Relaxed structures: P63/mmc Sr(0001) on P63/mmc WB2(0001)

7 cells of Sr(0001) on 13 of WB2(0001), with [5-1-40] along [7-5-20]; the film is strained by −4.2% and −4.2% in the plane and +0.1% along its normal. The learned potential PET-MAD placed the film on the substrate, for up to three pairs of terminations. DFT then relaxed up to 6 Å on each side of the interface, with the rest of the substrate held and the rest of the film rigid, and the same atoms of each slab alone.

The interface (B104Sr28W52), relaxed in r2SCAN+rVV10:
184
Lattice="-3.0059 10.4126 0 -7.5146 -7.8094 0 0 0 38.4" pbc="T T F"
W -7.514 -6.073 6.519
W -6.011 -3.47 6.519
W -7.514 -0.867 6.519
W -4.508 -0.867 6.519
W -1.502 -0.867 6.519
W -9.017 1.737 6.519
W -6.011 1.737 6.519
W -3.005 1.737 6.519
W -7.514 4.34 6.519
W -4.508 4.34 6.519
W -1.502 4.34 6.519
W -6.011 6.943 6.519
W -3.005 6.943 6.519
B -7.513 -4.338 8.009
B -4.507 -4.338 8.009
B -9.016 -1.735 8.009
B -6.01 -1.735 8.009
B -3.004 -1.735 8.009
B -7.513 0.868 8.009
B -4.507 0.868 8.009
B -1.501 0.868 8.009
B -9.016 3.471 8.009
B -6.01 3.471 8.009
B -3.004 3.471 8.009
B -4.507 6.074 8.009
B -3.004 8.677 8.009
B -7.514 -6.074 8.655
B -6.011 -3.47 8.655
B -7.514 -0.867 8.655
B -4.508 -0.867 8.655
B -1.502 -0.867 8.655
B -9.017 1.736 8.655
B -6.011 1.736 8.655
B -3.005 1.736 8.655
B -7.514 4.339 8.655
B -4.508 4.339 8.655
B -1.502 4.339 8.655
B -6.011 6.942 8.655
B -3.005 6.942 8.655
W -7.514 -4.339 10.248
W -4.508 -4.339 10.248
W -9.017 -1.736 10.248
W -6.011 -1.736 10.248
W -3.005 -1.736 10.248
W -7.514 0.867 10.248
W -4.508 0.867 10.248
W -1.502 0.867 10.248
W -9.017 3.471 10.248
W -6.011 3.471 10.248
W -3.005 3.471 10.248
W -4.508 6.074 10.248
W -3.005 8.677 10.248
B -7.515 -6.074 11.824
B -6.012 -5.206 11.824
B -6.012 -3.471 11.824
B -7.515 -2.603 11.824
B -4.509 -2.603 11.824
B -7.515 -0.868 11.824
B -4.509 -0.868 11.824
B -1.503 -0.868 11.824
B -9.018 0 11.824
B -6.012 0 11.824
B -3.006 0 11.824
B 0 0 11.824
B -9.018 1.735 11.824
B -6.012 1.735 11.824
B -3.006 1.735 11.824
B -7.515 2.603 11.824
B -4.509 2.603 11.824
B -1.503 2.603 11.824
B -7.515 4.339 11.824
B -4.509 4.339 11.824
B -1.503 4.339 11.824
B -6.012 5.206 11.824
B -3.006 5.206 11.824
B -6.012 6.942 11.824
B -3.006 6.942 11.824
B -4.509 7.809 11.824
W -7.515 -4.339 13.417
W -4.509 -4.339 13.417
W -9.018 -1.735 13.417
W -6.012 -1.735 13.417
W -3.006 -1.735 13.417
W -7.515 0.868 13.417
W -4.509 0.868 13.417
W -1.503 0.868 13.417
W -9.018 3.471 13.417
W -6.012 3.471 13.417
W -3.006 3.471 13.417
W -4.509 6.074 13.417
W -3.006 8.677 13.417
B -7.515 -6.074 15.021
B -6.018 -3.471 15.018
B -7.516 -0.868 15.016
B -4.512 -0.872 15.021
B -1.507 -0.868 15.017
B -9.024 1.735 15.019
B -6.015 1.734 15.013
B -3.01 1.734 15.011
B -7.519 4.335 15.018
B -4.514 4.34 15.021
B -1.507 4.335 15.016
B -6.014 6.941 15.018
B -3.01 6.939 15.017
B -4.511 -4.339 15.642
B -9.02 -1.734 15.644
B -7.52 0.867 15.646
B -4.511 0.863 15.646
B -1.502 0.868 15.646
B -3.012 3.473 15.648
B -3.006 8.675 15.648
B -7.516 -4.341 15.654
B -6.012 -1.736 15.654
B -3.009 -1.735 15.654
B -9.021 3.47 15.654
B -6.013 3.473 15.652
B -4.511 6.073 15.653
W -7.512 -6.076 17.21
W -6.006 -3.474 17.201
W -7.519 -0.863 17.197
W -4.51 -0.873 17.212
W -1.5 -0.864 17.198
W -9.024 1.732 17.205
W -6.011 1.73 17.192
W -3.007 1.735 17.189
W -7.519 4.346 17.2
W -4.511 4.345 17.211
W -1.51 4.34 17.196
W -6.02 6.937 17.2
W -3 6.939 17.201
B -4.509 -4.338 18.74
B -7.512 -2.606 18.74
B -7.51 2.607 18.743
B -4.511 7.809 18.725
B -6.015 -5.204 18.843
B -9.023 -1.731 18.769
B -6.019 0.004 18.826
B -2.996 0.004 18.811
B -7.516 0.862 18.783
B -4.509 0.875 18.788
B -1.51 0.865 18.775
B -4.511 2.593 18.785
B -1.51 2.61 18.781
B -6.02 3.467 18.839
B -3.002 3.468 18.808
B -2.999 8.677 18.813
B -7.518 -4.331 18.865
B -4.506 -2.606 18.859
B -6.017 -1.738 18.872
B -3 -1.737 18.861
B -9.015 -0.004 18.878
B -9.018 3.474 18.872
B -6.018 5.206 18.86
B -2.999 5.209 18.86
B -4.512 6.077 18.866
B -3.006 10.406 18.859
Sr -4.473 -0.487 21.188
Sr -0.607 1.667 21.227
Sr -4.393 3.973 21.189
Sr -8.132 -2.123 21.345
Sr -8.094 1.886 21.291
Sr -4.717 -4.38 21.39
Sr -4.037 7.892 21.355
Sr -3.193 1.701 24.808
Sr -7.064 -4.246 24.937
Sr -3.413 -2.397 24.926
Sr -6.84 -0.163 24.895
Sr -10.288 2.079 24.929
Sr -6.641 3.921 24.905
Sr -2.99 5.788 24.912
Sr -4.736 -4.39 28.474
Sr -8.172 -2.159 28.474
Sr -4.522 -0.299 28.474
Sr -0.872 1.56 28.474
Sr -7.957 1.932 28.474
Sr -4.307 3.791 28.474
Sr -4.092 7.882 28.474
Sr -7.095 -4.263 31.949
Sr -3.445 -2.404 31.949
Sr -6.88 -0.172 31.949
Sr -3.23 1.687 31.949
Sr -10.315 2.059 31.949
Sr -6.665 3.918 31.949
Sr -3.015 5.778 31.949

The strained slab of P63/mmc Sr(0001) alone (Sr28), relaxed in r2SCAN+rVV10:
28
Lattice="-3.0059 10.4126 0 -7.5146 -7.8094 0 0 0 24" pbc="T T F"
Sr -4.703 -4.382 6.761
Sr -8.138 -2.151 6.761
Sr -4.488 -0.291 6.761
Sr -0.838 1.568 6.761
Sr -7.924 1.94 6.761
Sr -4.274 3.799 6.761
Sr -4.059 7.89 6.761
Sr -7.071 -4.269 10.236
Sr -3.421 -2.409 10.236
Sr -6.856 -0.178 10.236
Sr -3.206 1.681 10.236
Sr -10.291 2.053 10.236
Sr -6.641 3.912 10.236
Sr -2.991 5.772 10.236
Sr -4.71 -4.39 13.764
Sr -8.145 -2.158 13.764
Sr -4.495 -0.299 13.764
Sr -0.846 1.56 13.764
Sr -7.931 1.932 13.764
Sr -4.281 3.792 13.764
Sr -4.066 7.882 13.764
Sr -7.068 -4.263 17.239
Sr -3.418 -2.404 17.239
Sr -6.854 -0.172 17.239
Sr -3.204 1.687 17.239
Sr -10.289 2.059 17.239
Sr -6.639 3.918 17.239
Sr -2.989 5.778 17.239

The interface (B104Sr28W52), relaxed in r2SCAN+rVV10:
184
Lattice="-3.0059 10.4126 0 -7.5146 -7.8094 0 0 0 40.32" pbc="T T F"
B -7.514 -6.076 7.272
B -6.01 -5.208 7.285
B -6.011 -3.473 7.272
B -7.513 -2.605 7.285
B -4.507 -2.605 7.285
B -7.514 -0.87 7.272
B -4.508 -0.87 7.272
B -1.502 -0.87 7.272
B -9.016 -0.002 7.285
B -6.01 -0.002 7.285
B -3.004 -0.002 7.285
B -9.017 1.734 7.272
B -6.011 1.734 7.272
B -3.005 1.734 7.272
B -10.519 2.602 7.285
B -7.513 2.602 7.285
B -4.507 2.602 7.285
B -1.501 2.602 7.285
B -7.514 4.337 7.272
B -4.508 4.337 7.272
B -1.502 4.337 7.272
B -6.01 5.205 7.285
B -3.004 5.205 7.285
B -6.011 6.94 7.272
B -3.005 6.94 7.272
B -4.507 7.808 7.285
W -7.511 -4.338 8.851
W -4.506 -4.337 8.851
W -9.014 -1.734 8.851
W -6.009 -1.734 8.851
W -3.003 -1.734 8.851
W -7.511 0.869 8.851
W -4.506 0.869 8.851
W -1.5 0.869 8.851
W -9.014 3.472 8.851
W -6.009 3.472 8.851
W -3.003 3.472 8.851
W -4.506 6.075 8.851
W -3.003 8.678 8.851
B -7.514 -6.075 10.439
B -6.011 -3.472 10.439
B -7.514 -0.868 10.439
B -4.508 -0.869 10.439
B -1.503 -0.868 10.439
B -9.017 1.735 10.439
B -6.011 1.735 10.439
B -3.006 1.735 10.439
B -7.514 4.338 10.439
B -4.508 4.338 10.439
B -1.503 4.338 10.439
B -6.011 6.941 10.439
B -3.006 6.941 10.439
B -7.515 -4.341 11.09
B -4.509 -4.341 11.09
B -9.018 -1.738 11.09
B -6.012 -1.738 11.09
B -3.006 -1.738 11.09
B -7.515 0.865 11.09
B -4.509 0.865 11.09
B -1.503 0.865 11.09
B -9.018 3.468 11.09
B -6.012 3.468 11.09
B -3.006 3.468 11.09
B -4.509 6.071 11.09
B -3.006 8.674 11.09
W -7.515 -6.074 12.65
W -6.012 -3.471 12.65
W -7.515 -0.868 12.65
W -4.509 -0.868 12.65
W -1.503 -0.868 12.65
W -9.018 1.735 12.65
W -6.012 1.735 12.65
W -3.006 1.735 12.65
W -7.515 4.339 12.65
W -4.509 4.339 12.65
W -1.503 4.339 12.65
W -6.012 6.942 12.65
W -3.006 6.942 12.65
B -6.012 -5.206 14.243
B -7.515 -4.339 14.243
B -4.509 -4.339 14.243
B -7.515 -2.603 14.243
B -4.509 -2.603 14.243
B -9.018 -1.735 14.243
B -6.012 -1.735 14.243
B -3.006 -1.735 14.243
B -9.018 0 14.243
B -6.012 0 14.243
B -3.006 0 14.243
B 0 0 14.243
B -7.515 0.868 14.243
B -4.509 0.868 14.243
B -1.503 0.868 14.243
B -7.515 2.603 14.243
B -4.509 2.603 14.243
B -1.503 2.603 14.243
B -9.018 3.471 14.243
B -6.012 3.471 14.243
B -3.006 3.471 14.243
B -6.012 5.206 14.243
B -3.006 5.206 14.243
B -4.509 6.074 14.243
B -4.509 7.809 14.243
B -3.006 8.677 14.243
W -7.517 -6.077 15.841
W -6.009 -3.466 15.842
W -7.51 -0.87 15.84
W -4.521 -0.864 15.842
W -1.496 -0.862 15.843
W -9.025 1.734 15.839
W -6.006 1.733 15.839
W -3.007 1.728 15.842
W -7.517 4.342 15.839
W -4.511 4.344 15.84
W -1.504 4.339 15.836
W -6.01 6.932 15.842
W -3.014 6.943 15.842
B -3.006 -1.735 17.448
B -7.514 -4.34 17.455
B -4.508 -4.336 17.466
B -9.016 -1.735 17.454
B -6.011 -1.736 17.47
B -7.516 0.868 17.452
B -4.506 0.867 17.467
B -1.503 0.867 17.469
B -9.017 3.473 17.453
B -6.01 3.469 17.452
B -3.007 3.472 17.455
B -4.508 6.075 17.469
B -3.006 8.676 17.467
B -7.518 -6.084 18.083
B -6.018 -3.469 18.095
B -7.504 -0.863 18.082
B -4.514 -0.863 18.089
B -1.495 -0.866 18.088
B -9.031 1.745 18.085
B -6.012 1.72 18.083
B -3 1.742 18.094
B -7.5 4.347 18.084
B -4.517 4.347 18.083
B -1.502 4.338 18.077
B -6.013 6.936 18.087
B -3.004 6.935 18.094
W -3.002 -1.733 19.547
W -7.531 -4.375 19.569
W -4.523 -4.326 19.6
W -8.976 -1.733 19.568
W -6.006 -1.734 19.605
W -7.563 0.883 19.569
W -4.484 0.879 19.602
W -1.509 0.855 19.605
W -5.998 3.417 19.569
W -8.978 3.513 19.57
W -3.025 3.509 19.569
W -4.516 6.081 19.604
W -3 8.653 19.601
Sr -6.655 -3.566 22.533
Sr -6.407 0.486 22.506
Sr -2.76 2.349 22.536
Sr -9.9 2.707 22.505
Sr -6.228 4.615 22.503
Sr -2.596 6.436 22.533
Sr -3.011 -1.73 22.632
Sr -5.564 -5.691 26.131
Sr -8.8 0.628 26.137
Sr -5.138 2.475 26.135
Sr -5.359 -1.603 26.158
Sr -1.704 0.255 26.154
Sr -1.494 4.345 26.172
Sr -4.93 6.573 26.152
Sr -6.669 -3.599 29.728
Sr -3.019 -1.74 29.728
Sr -6.454 0.491 29.728
Sr -2.804 2.35 29.728
Sr -9.89 2.722 29.728
Sr -6.24 4.582 29.728
Sr -2.59 6.441 29.728
Sr -5.592 -5.704 33.203
Sr -5.378 -1.613 33.203
Sr -1.728 0.246 33.203
Sr -8.813 0.618 33.203
Sr -5.163 2.477 33.203
Sr -1.513 4.337 33.203
Sr -4.948 6.568 33.203
